Relaxed crystal structures

LiBiGe3Te5 (R3m), relaxed in r2SCAN:
{"group": "R3m", "cell": {"a": 4.271, "c": 54.309}, "sites": [["Li", "3a", 0, 0, 0], ["Bi", "3a", 0, 0, 0.3979], ["Ge", "3a", 0, 0, 0.2035], ["Ge", "3a", 0, 0, 0.6021], ["Ge", "3a", 0, 0, 0.8042], ["Te", "3a", 0, 0, 0.099], ["Te", "3a", 0, 0, 0.2955], ["Te", "3a", 0, 0, 0.4976], ["Te", "3a", 0, 0, 0.6947], ["Te", "3a", 0, 0, 0.8966]]}

Rb2GeTeO6 (Imma), relaxed in r2SCAN:
{"group": "Imma", "cell": {"a": 7.415, "b": 7.219, "c": 10.433}, "sites": [["Ge", "4a", 0, 0, 0], ["Te", "4c", 0.25, 0.25, 0.25], ["Rb", "4b", 0, 0, 0.5], ["Rb", "4d", 0.25, 0.25, 0.75], ["O", "4e", 0, 0.25, 0.9404], ["O", "4e", 0, 0.25, 0.3165], ["O", "16j", 0.1899, 0.0609, 0.1269]]}

LiBiGe3Te5 (Cm), relaxed in r2SCAN:
{"group": "Cm", "cell": {"a": 14.794, "b": 4.267, "c": 10.526, "beta": 119.69}, "sites": [["Li", "2a", 0, 0, 0.01], ["Bi", "2a", 0.1871, 0, 0.8047], ["Ge", "2a", 0.3962, 0, 0.5913], ["Ge", "2a", 0.6125, 0, 0.4058], ["Ge", "2a", 0.7952, 0, 0.2001], ["Te", "2a", -0.0315, 0, 0.4847], ["Te", "2a", 0.1777, 0, 0.2967], ["Te", "2a", 0.377, 0, 0.1032], ["Te", "2a", 0.5677, 0, 0.8874], ["Te", "2a", 0.7824, 0, 0.6907]]}
